Relaxed point defects in YMgNaGe2Se6 (P312)

Each is one defect in a periodic cell, named by the atoms that it adds and removes. Nearby atoms may have rearranged, and its site needn't be the most stable one. Unless it was free, the lattice is the bulk crystal's, which may come from another functional.

Ge in place of one Na atom (Ge11Mg5Na4Se30Y5, charge +1), relaxed in r2SCAN+rVV10:
55
Lattice="-3.3656 -5.8294 7.4853 -10.0968 5.8294 0 -10.0968 -5.8294 -7.4853" pbc="T T T"
Se -11.292 -3.899 -5.552
Se -14.584 -2.023 -5.554
Se -17.903 0.058 -5.58
Ge -10.113 -5.847 -4.951
Mg -13.467 -3.884 -3.752
Mg -6.733 -3.881 -3.755
Y -10.117 -1.944 -3.826
Y -13.464 -7.759 -3.689
Mg -20.191 -3.888 -3.723
Y -16.799 -1.96 -3.75
Ge -10.084 -5.8 -2.56
Ge -13.471 0.02 -2.624
Ge -16.808 -5.817 -2.479
Se -12.364 -5.76 -1.962
Se -8.902 -3.835 -2.014
Se -12.35 -1.979 -2.048
Se -5.612 -2.021 -2.029
Se -9.024 0.013 -2.033
Se -15.754 0.059 -2.011
Se -12.281 1.96 -2.02
Se -12.271 -9.716 -1.863
Se -15.723 -7.837 -1.916
Se -19.12 -5.768 -1.866
Se -15.628 -3.844 -1.946
Se -19.092 -2.002 -1.933
Ge -20.206 -3.885 -0.011
Na -13.414 -3.82 -0.02
Na -6.707 -3.842 -0.009
Na -10.11 1.884 -0.004
Na -3.405 1.882 -0.005
Se -11.176 -7.841 1.888
Se -14.545 -5.77 1.893
Se -7.774 -5.775 1.917
Se -18.044 -3.873 1.878
Se -11.262 -3.853 1.952
Se -4.527 -3.847 2.007
Se -14.522 -1.979 1.974
Se -7.845 -2.001 2.012
Se -4.463 0.035 2.033
Se -11.153 0.056 2.035
Se -7.931 1.951 2.009
Se -11.211 3.793 2
Ge -16.835 -5.844 2.477
Ge -10.057 -5.813 2.489
Ge -13.443 0.029 2.597
Ge -6.754 -0.005 2.622
Mg -13.46 -3.894 3.719
Mg -6.726 -3.881 3.743
Y -16.809 -1.934 3.694
Y -10.108 -1.964 3.784
Ge -10.104 -5.863 4.872
Ge -13.464 -0.033 4.98
Se -5.667 -5.8 5.506
Se -8.917 -3.911 5.491
Se -12.36 -2.035 5.553

Ge in place of one Na atom (Ge11Mg5Na4Se30Y5, charge -1), loosely relaxed in r2SCAN+rVV10:
55
Lattice="-3.3656 -5.8294 7.4853 -10.0968 5.8294 0 -10.0968 -5.8294 -7.4853" pbc="T T T"
Se -14.573 -2.009 -5.665
Se -11.286 -3.924 -5.573
Se -17.918 0.04 -5.629
Ge -10.107 -5.88 -4.968
Mg -6.745 -3.865 -3.883
Y -10.104 -1.933 -3.898
Mg -13.452 -3.865 -3.779
Y -16.765 -1.977 -3.769
Y -13.517 -7.742 -3.707
Ge -13.489 0.038 -2.711
Ge -10.074 -5.839 -2.575
Se -8.9 -3.841 -2.091
Se -15.444 -3.61 -2.059
Se -5.641 -2.013 -2.104
Se -12.289 -1.911 -2.106
Se -9.046 0.013 -2.066
Se -15.771 0.174 -2.098
Se -12.288 1.968 -2.092
Se -15.604 -8.115 -1.989
Se -19.386 -5.751 -1.958
Se -12.339 -5.773 -1.956
Se -12.357 -9.74 -1.883
Se -19.072 -2.012 -1.935
Ge -16.728 -5.823 -1.559
Ge -20.327 -4.082 -0.278
Na -13.381 -3.744 -0.098
Na -6.785 -3.703 0.012
Na -3.39 1.749 -0.001
Na -10.016 1.873 0.026
Se -14.542 -5.754 1.832
Se -18.054 -3.878 1.774
Se -11.189 -7.794 1.86
Se -7.805 -5.738 1.901
Se -4.529 -3.865 1.936
Se -11.292 -3.83 1.928
Se -14.557 -1.976 1.901
Se -11.177 0.027 1.962
Se -11.225 3.775 1.971
Se -7.783 -1.942 2.232
Se -4.557 0.07 2.207
Se -7.911 1.867 2.203
Ge -16.847 -5.835 2.383
Ge -10.093 -5.788 2.483
Ge -13.458 0.023 2.53
Ge -6.742 0.009 3.315
Y -16.852 -1.968 3.597
Mg -13.491 -3.894 3.66
Mg -10.105 1.946 3.714
Mg -6.724 -3.889 3.757
Y -10.103 -1.956 3.774
Ge -10.114 -5.82 4.864
Ge -13.504 -0.077 4.92
Se -5.704 -5.92 5.457
Se -8.94 -3.899 5.542
Se -12.425 -2.088 5.486

Ge in place of one Na atom (Ge11Mg5Na4Se30Y5, charge -3), loosely relaxed in r2SCAN+rVV10:
55
Lattice="-3.3656 -5.8294 7.4853 -10.0968 5.8294 0 -10.0968 -5.8294 -7.4853" pbc="T T T"
Se -14.538 -1.99 -5.694
Se -17.924 0.062 -5.674
Se -11.293 -3.926 -5.639
Ge -10.111 -5.895 -5.042
Mg -6.759 -3.874 -3.958
Y -10.105 -1.959 -3.957
Mg -13.461 -3.847 -3.829
Y -16.761 -1.948 -3.843
Ge -13.479 0.046 -2.713
Ge -10.123 -5.819 -2.641
Se -5.72 -2.096 -2.17
Se -12.088 -9.415 -2.085
Se -8.908 -3.852 -2.149
Se -15.465 -3.581 -2.108
Se -12.286 -1.92 -2.148
Se -9.044 -0.108 -2.107
Se -15.771 0.171 -2.133
Se -12.283 1.943 -2.052
Se -15.594 -8.104 -1.977
Se -19.362 -5.748 -1.97
Se -12.383 -5.655 -2.02
Se -18.967 -1.906 -1.948
Ge -16.728 -5.826 -1.568
Ge -20.274 -3.853 -0.478
Na -13.466 -3.621 -0.066
Na -3.424 1.709 -0.065
Na -9.99 1.724 0.026
Na -6.703 -3.713 0.055
Se -11.208 -7.795 1.797
Se -7.817 -5.785 1.819
Se -14.53 -5.746 1.81
Se -18.046 -3.878 1.762
Se -11.232 3.796 1.831
Se -11.274 -3.847 1.856
Se -4.52 -3.964 2.127
Se -14.483 -1.933 2.105
Se -11.28 0.03 2.115
Se -7.796 -1.962 2.237
Se -4.565 0.094 2.167
Se -7.898 1.858 2.174
Ge -16.832 -5.803 2.381
Ge -10.089 -5.796 2.431
Ge -13.47 0.01 3.208
Ge -6.742 -0.017 3.299
Y -16.83 -1.976 3.605
Mg -10.116 1.929 3.626
Mg -13.48 -3.912 3.664
Y -3.415 -1.91 3.736
Mg -6.715 -3.923 3.757
Y -10.172 -1.951 3.782
Ge -10.112 -5.858 4.82
Se -5.962 -5.941 5.387
Se -12.355 -2.351 5.443
Se -8.956 -3.926 5.492
Ge -13.52 -0.105 5.807

Ge in place of one Na atom (Ge11Mg5Na4Se30Y5, charge -2, atomic moments summing to 0.6 μB), loosely relaxed in r2SCAN+rVV10:
55
Lattice="-3.3656 -5.8294 7.4853 -10.0968 5.8294 0 -10.0968 -5.8294 -7.4853" pbc="T T T"
Se -14.553 -1.991 -5.681
Se -17.925 0.054 -5.658
Se -11.288 -3.926 -5.612
Ge -10.109 -5.887 -5.001
Mg -6.75 -3.874 -3.925
Y -10.103 -1.951 -3.932
Mg -13.461 -3.853 -3.809
Y -16.765 -1.963 -3.817
Y -13.515 -7.735 -3.726
Ge -13.482 0.038 -2.711
Ge -10.105 -5.822 -2.604
Se -8.9 -3.846 -2.12
Se -15.458 -3.594 -2.09
Se -5.691 -2.062 -2.138
Se -12.286 -1.922 -2.132
Se -9.049 -0.054 -2.091
Se -15.771 0.167 -2.119
Se -12.284 1.95 -2.067
Se -12.188 -9.531 -1.982
Se -15.599 -8.113 -1.986
Se -19.377 -5.748 -1.967
Se -12.369 -5.701 -1.991
Se -19.024 -1.961 -1.949
Ge -16.732 -5.824 -1.576
Ge -20.283 -3.939 -0.376
Na -13.429 -3.674 -0.083
Na -6.74 -3.724 0.029
Na -3.419 1.745 -0.024
Na -10.013 1.783 0.029
Se -11.198 -7.794 1.823
Se -14.531 -5.748 1.821
Se -18.039 -3.867 1.781
Se -7.808 -5.766 1.862
Se -11.276 -3.838 1.888
Se -11.229 3.786 1.904
Se -4.525 -3.922 2.037
Se -14.519 -1.958 2.015
Se -11.233 0.028 2.048
Se -7.787 -1.958 2.231
Se -4.562 0.081 2.182
Se -7.911 1.858 2.186
Ge -16.834 -5.811 2.385
Ge -10.089 -5.793 2.456
Ge -13.466 0.013 2.879
Ge -6.743 -0.007 3.299
Y -16.84 -1.966 3.623
Mg -13.479 -3.908 3.661
Mg -10.118 1.939 3.676
Mg -6.718 -3.91 3.757
Y -10.131 -1.959 3.781
Ge -10.117 -5.844 4.84
Ge -13.507 -0.088 5.344
Se -5.875 -5.922 5.441
Se -8.948 -3.921 5.517
Se -12.369 -2.263 5.473

Ge in place of one Mg atom (Ge11Mg4Na5Se30Y5, charge -2), loosely relaxed in r2SCAN+rVV10:
55
Lattice="-3.3656 -5.8294 7.4853 -10.0968 5.8294 0 -10.0968 -5.8294 -7.4853" pbc="T T T"
Se -18.022 -0.144 -5.824
Se -11.303 -3.858 -5.582
Se -14.59 -1.964 -5.594
Ge -10.123 -5.835 -5.051
Mg -13.49 -3.873 -3.821
Ge -6.677 -3.837 -3.775
Y -16.845 -1.88 -3.844
Y -10.071 -1.92 -3.764
Ge -10.098 -5.797 -2.662
Ge -16.85 -5.805 -2.645
Ge -13.45 -0.039 -2.587
Se -12.391 -5.785 -2.051
Se -15.662 -3.853 -2.072
Se -5.531 -2.298 -2.065
Se -12.377 -2.084 -2.069
Se -19.101 -1.976 -2.066
Se -12.279 -9.663 -2.012
Se -15.676 -7.76 -2.013
Se -19.13 -5.662 -2.038
Se -8.96 -3.863 -1.962
Se -9.266 0.047 -2.049
Se -12.287 1.934 -2.011
Se -15.67 -0.209 -1.858
Ge -6.73 0 -1.611
Na -16.821 -9.647 -0.065
Na -10.144 1.918 -0.056
Na -6.724 -4.071 -0.016
Na -13.352 -3.883 0.007
Na -20.237 -3.779 0.038
Se -17.889 -3.83 1.834
Se -14.536 -5.813 1.875
Se -7.839 -2.01 1.855
Se -4.453 0.058 1.904
Se -7.904 1.973 1.878
Se -11.269 3.813 1.919
Se -4.554 -3.897 1.966
Se -14.527 -2.018 1.965
Se -11.16 0.068 1.953
Se -11.114 -7.765 2.158
Se -7.864 -5.762 2.169
Se -11.249 -3.944 2.171
Ge -16.808 -5.811 2.506
Ge -6.76 -0.014 2.455
Ge -13.439 -0.013 2.562
Ge -10.062 -5.796 3.266
Mg -13.45 -3.908 3.731
Mg -6.734 -3.874 3.725
Y -10.067 -1.952 3.74
Y -16.823 -1.942 3.736
Y -3.39 -1.932 3.69
Mg -10.104 1.967 3.67
Ge -13.444 -0.003 4.945
Se -8.749 -3.618 5.422
Se -5.627 -5.783 5.538
Se -12.338 -1.992 5.534

Ge in place of one Mg atom (Ge11Mg4Na5Se30Y5, charge -4), loosely relaxed in r2SCAN+rVV10:
55
Lattice="-3.3656 -5.8294 7.4853 -10.0968 5.8294 0 -10.0968 -5.8294 -7.4853" pbc="T T T"
Se -11.249 -3.978 -5.402
Se -18.003 0.009 -5.398
Se -14.493 -1.962 -5.309
Ge -10.11 -5.819 -4.27
Ge -13.435 0.013 -4.279
Ge -6.788 -3.984 -3.754
Mg -13.432 -3.901 -3.753
Y -10.134 -1.939 -3.778
Y -16.86 -1.964 -3.735
Ge -16.835 -5.839 -2.631
Se -15.81 -7.91 -2.131
Se -19.132 -5.906 -2.06
Se -12.668 -5.892 -2.112
Se -8.813 -3.628 -2.101
Se -19.054 -2.332 -2.077
Se -16.013 0.023 -2.056
Se -12.085 2.248 -2.119
Se -12.271 -9.698 -2.024
Se -15.662 -3.916 -1.984
Se -12.244 -2.259 -2.005
Se -9.015 0.159 -2.025
Se -5.47 -1.836 -1.884
Ge -13.424 -0.002 -1.681
Ge -10.112 -5.88 -1.648
Na -6.777 -3.858 -0.151
Na -13.477 -4.069 -0.053
Na -10.126 2.158 -0.064
Na -16.812 -9.575 0.051
Na -20.053 -4.002 0.075
Se -11.333 -7.726 1.688
Se -4.601 -3.859 1.828
Se -14.562 -1.96 1.81
Se -7.85 -1.982 1.844
Se -4.46 0.036 1.842
Se -7.921 1.946 1.845
Se -7.838 -5.767 1.883
Se -11.27 -3.854 1.876
Se -11.179 0.096 1.855
Se -17.84 -3.954 2.039
Se -14.6 -5.736 2.118
Se -11.144 3.877 2.099
Ge -13.484 0.03 2.421
Ge -10.143 -5.875 2.451
Ge -6.73 0.019 2.461
Mg -6.779 -3.879 3.606
Y -3.359 -1.954 3.644
Y -10.103 -1.93 3.59
Mg -13.458 -3.854 3.651
Y -16.815 -1.951 3.683
Mg -10.112 1.939 3.676
Ge -13.48 0.063 4.813
Ge -10.11 -5.842 4.852
Se -5.667 -5.664 5.404
Se -8.94 -3.834 5.365
Se -12.29 -1.905 5.382

Ge in place of one Mg atom (Ge11Mg4Na5Se30Y5, charge -1, atomic moments summing to 0.6 μB), relaxed in r2SCAN+rVV10:
55
Lattice="-3.3656 -5.8294 7.4853 -10.0968 5.8294 0 -10.0968 -5.8294 -7.4853" pbc="T T T"
Se -17.972 -0.079 -5.712
Se -11.283 -3.857 -5.558
Se -14.576 -1.973 -5.567
Ge -10.111 -5.834 -5.012
Ge -13.443 0.015 -4.956
Mg -13.477 -3.883 -3.798
Ge -6.695 -3.856 -3.757
Y -16.837 -1.922 -3.815
Y -10.085 -1.929 -3.746
Ge -16.838 -5.82 -2.607
Ge -10.103 -5.815 -2.628
Ge -13.453 -0.036 -2.571
Ge -6.732 0.018 -2.126
Se -12.273 -9.673 -1.997
Se -15.698 -7.801 -2.001
Se -12.396 -5.79 -2.028
Se -19.122 -5.709 -2.01
Se -15.65 -3.866 -2.035
Se -8.963 -3.865 -1.952
Se -5.556 -2.168 -1.996
Se -12.364 -2.063 -2.027
Se -19.095 -1.989 -2.039
Se -9.191 0.056 -1.993
Se -12.289 1.931 -1.977
Se -15.7 -0.13 -1.894
Na -16.807 -9.666 -0.029
Na -6.735 -4.012 -0.012
Na -13.417 -3.889 -0.01
Na -20.199 -3.818 0.011
Na -10.129 1.943 -0.018
Se -14.526 -5.801 1.923
Se -17.903 -3.833 1.876
Se -7.838 -2.014 1.906
Se -4.451 0.049 1.919
Se -7.909 1.958 1.906
Se -11.249 3.819 1.93
Se -4.558 -3.894 1.965
Se -14.541 -2.017 1.977
Se -11.166 0.054 1.961
Se -11.161 -7.774 2.056
Se -7.841 -5.775 2.086
Se -11.265 -3.905 2.069
Ge -6.746 -0.013 2.497
Ge -13.447 -0.009 2.562
Ge -10.081 -5.805 2.909
Mg -13.458 -3.893 3.741
Mg -6.729 -3.875 3.737
Y -10.076 -1.94 3.748
Y -3.383 -1.94 3.701
Mg -10.104 1.956 3.694
Y -16.809 -1.946 3.761
Ge -13.442 0 4.941
Se -5.63 -5.778 5.539
Se -8.801 -3.697 5.488
Se -12.342 -2.001 5.531

Ge in place of one Mg atom (Ge11Mg4Na5Se30Y5, charge -3, atomic moments summing to 0.6 μB), loosely relaxed in r2SCAN+rVV10:
55
Lattice="-3.3656 -5.8294 7.4853 -10.0968 5.8294 0 -10.0968 -5.8294 -7.4853" pbc="T T T"
Se -11.254 -3.937 -5.5
Se -17.973 -0.006 -5.482
Se -14.497 -1.953 -5.309
Ge -10.113 -5.825 -4.609
Ge -13.432 0.005 -4.251
Mg -13.442 -3.895 -3.762
Y -10.111 -1.944 -3.767
Ge -6.752 -3.977 -3.738
Y -16.836 -1.961 -3.736
Ge -16.836 -5.827 -2.608
Se -15.793 -7.886 -2.101
Se -12.622 -5.884 -2.069
Ge -10.137 -5.867 -2.142
Se -16.006 0.031 -2.057
Se -12.086 2.222 -2.087
Se -12.268 -9.686 -2.035
Se -19.134 -5.843 -2.04
Se -15.664 -3.902 -1.96
Se -8.888 -3.736 -2.011
Se -12.236 -2.274 -2.034
Se -19.088 -2.231 -2.049
Se -9.006 0.103 -1.996
Se -5.507 -1.882 -1.888
Ge -13.417 -0.013 -1.658
Na -6.777 -3.889 -0.11
Na -10.086 2.094 -0.075
Na -16.868 -9.573 0.028
Na -13.458 -4.038 -0.022
Na -20.073 -3.945 0.074
Se -11.32 -7.707 1.717
Se -4.59 -3.862 1.849
Se -14.563 -1.98 1.837
Se -7.821 -5.774 1.912
Se -11.262 -3.848 1.912
Se -7.84 -1.979 1.871
Se -4.46 0.049 1.869
Se -11.182 0.092 1.879
Se -7.929 1.957 1.886
Se -11.182 3.858 2.004
Se -14.605 -5.748 2.14
Se -17.905 -3.953 2.118
Ge -13.486 0.015 2.44
Ge -10.123 -5.859 2.48
Ge -6.733 0.023 2.489
Mg -6.772 -3.881 3.632
Y -10.096 -1.923 3.628
Mg -13.455 -3.861 3.681
Y -3.379 -1.954 3.651
Y -16.8 -1.949 3.727
Mg -10.115 1.949 3.678
Ge -13.475 0.053 4.831
Ge -10.101 -5.842 4.876
Se -5.657 -5.663 5.434
Se -8.932 -3.838 5.401
Se -12.287 -1.911 5.416

Ge in place of one Se atom (Ge11Mg5Na5Se29Y5, charge +2), loosely relaxed in r2SCAN+rVV10:
55
Lattice="-3.3656 -5.8294 7.4853 -10.0968 5.8294 0 -10.0968 -5.8294 -7.4853" pbc="T T T"
Ge -17.663 -1.461 -7.063
Se -11.113 -3.956 -5.698
Ge -9.817 -6.042 -5.497
Se -14.74 -1.938 -5.519
Ge -13.54 0.04 -4.95
Mg -13.329 -3.977 -3.894
Y -10.13 -2.018 -3.859
Mg -20.373 -3.788 -3.716
Mg -6.591 -3.584 -3.529
Y -16.67 -2.121 -3.387
Ge -9.9 -5.852 -3.05
Ge -13.486 -0.019 -2.578
Ge -16.847 -5.799 -2.533
Ge -6.788 0.046 -2.432
Se -12.155 -5.76 -2.258
Se -8.854 -3.907 -2.165
Se -12.4 -2.057 -2.09
Se -19.101 -2.009 -2.081
Se -15.757 -7.805 -1.989
Se -9.107 -0.024 -1.97
Se -15.776 0.12 -1.964
Se -12.305 1.935 -1.992
Se -12.347 -9.58 -1.866
Se -19.138 -5.686 -1.902
Se -15.46 -4.007 -1.852
Se -5.55 -1.87 -1.793
Na -16.793 -9.588 0.044
Na -13.19 -4.008 -0.017
Na -6.822 -3.819 0.048
Na -20.144 -3.599 -0.005
Na -10.311 1.745 0.036
Se -14.64 -5.849 1.863
Se -4.478 0.064 1.879
Se -11.336 3.746 1.898
Se -11.158 -7.757 2.018
Se -18.128 -3.814 2.048
Se -7.909 -1.895 2.005
Se -7.982 2.132 2.002
Se -7.804 -5.675 2.088
Se -4.596 -3.931 2.06
Se -11.313 -3.826 2.128
Se -14.527 -2.06 2.065
Se -11.22 0.028 2.122
Ge -6.727 0.071 2.536
Ge -10.078 -5.764 2.677
Ge -13.5 -0.035 2.7
Mg -13.575 -4.106 3.687
Y -3.401 -1.905 3.702
Mg -6.755 -3.857 3.846
Y -16.8 -1.883 3.789
Y -10.097 -1.903 3.843
Ge -13.54 0.124 5.091
Se -5.717 -5.775 5.665
Se -9.033 -3.789 5.692
Se -12.387 -1.898 5.791

Ge in place of one Se atom (Ge11Mg5Na5Se29Y5, charge +4), loosely relaxed in r2SCAN+rVV10:
55
Lattice="-3.3656 -5.8294 7.4853 -10.0968 5.8294 0 -10.0968 -5.8294 -7.4853" pbc="T T T"
Ge -18.01 -1.408 -6.555
Se -15.35 -1.561 -5.926
Se -11.127 -4.013 -5.76
Ge -10.129 -6.051 -5.149
Y -10.144 -1.971 -3.958
Mg -13.251 -4.184 -3.743
Mg -20.342 -3.846 -3.663
Mg -6.57 -3.492 -3.624
Y -16.642 -2.129 -3.386
Ge -13.582 -0.037 -2.8
Ge -9.842 -5.847 -2.724
Ge -16.797 -5.782 -2.53
Se -12.474 -2.059 -2.284
Se -8.853 -3.821 -2.158
Se -12.306 1.838 -2.16
Se -12.119 -5.865 -2.081
Se -9.116 -0.021 -2.091
Se -15.827 0.179 -2.097
Se -19.02 -2.035 -2.002
Se -15.76 -7.808 -1.95
Se -19.06 -5.637 -1.939
Se -15.36 -4.012 -1.912
Se -12.296 -9.585 -1.82
Se -5.545 -1.862 -1.822
Na -10.331 1.633 -0.067
Na -13.172 -3.859 -0.004
Na -6.659 -3.841 0.048
Na -20.154 -3.681 0.016
Na -16.933 -9.541 0.065
Se -14.804 -5.949 1.656
Se -11.185 -7.714 1.929
Se -18.072 -3.565 1.946
Se -4.374 0.071 1.915
Se -11.355 3.675 1.885
Se -7.82 -1.918 1.962
Se -8.004 2.135 2.04
Se -7.763 -5.657 2.06
Se -11.286 -3.79 2.117
Se -14.516 -2.056 2.06
Se -4.524 -4.024 2.181
Se -11.154 0.014 2.159
Ge -17.088 -5.657 2.29
Ge -6.632 0.008 2.54
Ge -10.05 -5.746 2.613
Ge -13.402 -0.128 2.807
Mg -13.63 -4.198 3.491
Y -3.416 -1.984 3.786
Y -16.754 -1.81 3.83
Mg -6.737 -3.899 3.888
Y -9.984 -1.918 3.853
Ge -10.14 -5.797 4.983
Ge -13.449 0.072 5.227
Se -8.975 -3.842 5.64
Se -5.632 -5.807 5.778
Se -12.115 -1.823 6.081

Ge in place of one Se atom (Ge11Mg5Na5Se29Y5, charge -2), loosely relaxed in r2SCAN+rVV10:
55
Lattice="-3.3656 -5.8294 7.4853 -10.0968 5.8294 0 -10.0968 -5.8294 -7.4853" pbc="T T T"
Na -13.413 -3.869 -7.454
Ge -17.739 -0.161 -5.821
Se -14.519 -2.016 -5.465
Se -11.344 -3.9 -5.417
Ge -9.886 -5.877 -5.146
Ge -13.422 -0.017 -4.896
Y -13.49 -7.741 -3.755
Mg -6.807 -4.065 -3.812
Mg -20.18 -3.784 -3.798
Mg -13.461 -3.931 -3.706
Y -10.093 -2.033 -3.747
Y -16.825 -1.853 -3.706
Ge -10.114 -5.859 -2.743
Ge -16.849 -5.804 -2.688
Ge -13.428 -0.014 -2.511
Se -19.132 -5.759 -2.056
Se -12.299 -9.677 -1.973
Se -15.796 -7.829 -2.034
Se -12.412 -5.807 -1.979
Se -15.659 -3.889 -1.977
Se -8.933 -3.906 -1.977
Se -19.097 -2.008 -1.978
Se -5.656 -2.048 -1.997
Se -9.041 0.032 -1.956
Se -12.25 1.968 -1.956
Se -12.328 -2.018 -1.92
Se -15.69 0.053 -1.877
Na -20.124 -3.864 -0.057
Na -13.486 -3.926 -0.009
Na -6.795 -3.892 -0.002
Na -10.102 2.01 0.048
Se -4.456 0.048 1.946
Se -7.849 2.191 1.888
Se -11.19 -7.946 1.965
Se -14.494 -5.786 2.018
Se -7.837 -5.813 1.989
Se -17.933 -3.881 1.974
Se -11.307 -3.892 1.98
Se -4.593 -3.894 1.972
Se -7.871 -2.073 1.985
Se -14.566 -2.009 1.992
Se -11.17 0.027 1.958
Se -11.303 3.812 2.001
Ge -6.802 0.064 2.399
Ge -10.146 -5.886 2.538
Ge -13.461 0.007 2.556
Mg -6.754 -3.894 3.745
Y -10.094 -1.954 3.736
Mg -13.456 -3.899 3.76
Y -16.841 -1.962 3.76
Ge -10.124 -5.865 4.922
Ge -13.446 0.016 4.935
Se -5.65 -5.79 5.516
Se -8.931 -3.908 5.516
Se -12.356 -2.007 5.501

Ge in place of one Se atom (Ge11Mg5Na5Se29Y5, charge -4), loosely relaxed in r2SCAN+rVV10:
55
Lattice="-3.3656 -5.8294 7.4853 -10.0968 5.8294 0 -10.0968 -5.8294 -7.4853" pbc="T T T"
Ge -17.815 -0.013 -5.603
Se -11.464 -3.869 -5.366
Se -18.093 -3.008 -5.443
Se -14.576 -1.987 -5.369
Ge -10.058 -5.798 -4.992
Ge -13.374 -0.042 -4.837
Mg -20.179 -3.668 -3.764
Y -13.569 -7.702 -3.675
Mg -13.517 -3.94 -3.65
Y -9.999 -2.087 -3.709
Mg -6.695 -4.073 -3.413
Y -16.782 -1.817 -3.425
Ge -16.927 -5.745 -3.189
Ge -10.159 -5.807 -2.564
Ge -13.316 -0.009 -2.448
Se -15.949 -7.742 -2.164
Se -19.144 -5.676 -2.25
Se -8.975 0.016 -2.077
Se -15.695 -3.978 -2.018
Se -5.655 -1.996 -2.039
Se -12.303 -9.632 -1.913
Se -12.464 -5.798 -1.852
Se -12.289 -2.049 -1.879
Se -12.165 1.986 -1.915
Se -19.135 -1.935 -1.805
Se -8.975 -3.909 -1.733
Se -15.552 0.049 -1.662
Na -20.022 -4.039 -0.086
Na -3.458 1.983 -0.009
Na -13.509 -3.855 0.059
Na -6.717 -3.864 0.101
Na -9.973 2.06 0.076
Ge -10.168 -6.034 1.802
Ge -6.862 0.173 1.755
Se -11.131 0.122 1.945
Se -14.453 -5.825 2.047
Se -4.511 -3.853 2.001
Se -11.381 -3.776 2.032
Se -7.866 -2.172 2.012
Se -4.375 0.059 2.014
Se -7.65 -5.835 2.054
Se -17.919 -3.927 2.07
Se -14.53 -1.984 2.054
Se -11.368 3.889 2.07
Se -11.285 -8.725 2.152
Ge -13.404 0.038 2.575
Y -10.063 -1.99 3.649
Mg -6.784 -3.918 3.736
Mg -13.384 -3.894 3.787
Y -16.823 -1.928 3.79
Ge -10.147 -5.936 4.365
Ge -13.405 0.039 4.961
Se -8.994 -4.024 5.339
Se -12.3 -1.964 5.531
Se -5.598 -5.771 5.565

Ge in place of one Se atom (Ge11Mg5Na5Se29Y5, charge +3, atomic moments summing to 0.6 μB), loosely relaxed in r2SCAN+rVV10:
55
Lattice="-3.3656 -5.8294 7.4853 -10.0968 5.8294 0 -10.0968 -5.8294 -7.4853" pbc="T T T"
Na -13.43 -3.909 -7.456
Se -11.31 -3.801 -5.563
Se -14.711 -1.935 -5.553
Ge -10.073 -5.796 -5.196
Ge -13.544 0.065 -4.938
Y -13.466 -7.723 -3.75
Mg -13.419 -3.95 -3.762
Y -10.185 -1.929 -3.723
Mg -6.608 -3.588 -3.462
Y -16.713 -2.144 -3.501
Ge -9.983 -5.787 -2.747
Ge -13.546 -0.005 -2.562
Ge -16.827 -5.9 -2.51
Ge -6.861 0.016 -2.377
Se -12.252 -5.763 -2.065
Se -19.116 -2.022 -2.108
Se -15.716 -7.884 -1.952
Se -8.904 -3.841 -1.998
Se -12.478 -2.028 -2
Se -15.854 0.081 -2.006
Se -12.26 -9.618 -1.935
Se -19.155 -5.82 -1.895
Se -9.144 0.024 -1.859
Se -12.377 1.948 -1.943
Se -15.582 -3.999 -1.841
Se -5.544 -1.831 -1.733
Na -13.365 -3.938 0.036
Na -6.744 -3.922 0.041
Na -20.169 -3.603 0.016
Na -10.252 1.965 -0.007
Se -11.32 3.882 1.859
Se -14.628 -5.783 1.955
Se -4.506 -3.871 1.965
Se -14.549 -2.016 2.035
Se -7.824 -2.004 1.971
Se -11.178 0.087 1.967
Se -4.491 0.075 1.975
Se -7.932 2.01 1.977
Se -11.189 -7.802 2.139
Se -7.836 -5.692 2.119
Se -11.352 -3.896 2.062
Se -18.147 -3.805 2.063
Ge -13.456 -0.005 2.591
Ge -6.76 0.006 2.575
Ge -10.108 -5.776 2.716
Y -10.115 -1.909 3.6
Mg -10.273 2.083 3.635
Mg -6.574 -3.85 3.714
Mg -13.566 -3.981 3.757
Y -16.807 -1.893 3.791
Ge -13.447 0.099 4.976
Se -12.328 -1.97 5.549
Se -5.624 -5.771 5.584
Se -9.061 -3.742 5.697
Ge -10.146 -1.96 7.237

Ge in place of one Se atom (Ge11Mg5Na5Se29Y5, charge -1, atomic moments summing to 0.5 μB), relaxed in r2SCAN+rVV10:
55
Lattice="-3.3656 -5.8294 7.4853 -10.0968 5.8294 0 -10.0968 -5.8294 -7.4853" pbc="T T T"
Ge -17.741 -0.025 -5.833
Se -11.343 -3.88 -5.458
Se -14.539 -2.017 -5.476
Ge -9.947 -5.871 -5.178
Ge -13.449 -0.014 -4.89
Mg -20.203 -3.84 -3.779
Y -10.105 -2.013 -3.752
Mg -6.711 -3.951 -3.679
Mg -13.451 -3.928 -3.72
Y -16.816 -1.888 -3.7
Ge -10.11 -5.854 -2.775
Ge -16.849 -5.827 -2.593
Ge -13.435 -0.021 -2.509
Se -12.296 -9.678 -1.994
Se -15.76 -7.846 -2.025
Se -19.135 -5.792 -2.012
Se -12.395 -5.804 -2.01
Se -15.655 -3.893 -1.962
Se -8.919 -3.911 -2.012
Se -19.099 -2.002 -2.021
Se -5.619 -2.018 -1.95
Se -9.032 0.024 -1.965
Se -12.262 1.958 -1.957
Se -12.336 -2.024 -1.924
Se -15.708 0.035 -1.876
Na -20.116 -3.79 -0.098
Na -16.796 -9.684 0.007
Na -13.467 -3.941 -0.008
Na -6.805 -3.882 -0.001
Na -10.1 1.964 0.019
Se -7.874 -1.993 1.946
Se -11.194 0.024 1.949
Se -4.464 0.049 1.929
Se -11.182 -7.934 1.992
Se -14.528 -5.785 2.006
Se -7.824 -5.807 1.978
Se -17.99 -3.881 2.009
Se -11.293 -3.916 1.971
Se -4.595 -3.89 1.96
Se -14.568 -2.026 1.98
Se -7.903 2.018 1.956
Se -11.27 3.79 1.964
Ge -13.481 -0.002 2.55
Ge -6.75 0.024 2.514
Ge -10.117 -5.888 2.556
Mg -6.753 -3.891 3.726
Y -10.114 -1.952 3.721
Y -3.376 -1.925 3.709
Mg -13.463 -3.906 3.756
Y -16.822 -1.954 3.756
Ge -10.112 -5.856 4.934
Ge -13.457 0.014 4.928
Se -5.653 -5.785 5.515
Se -8.923 -3.887 5.489
Se -12.362 -2.006 5.498
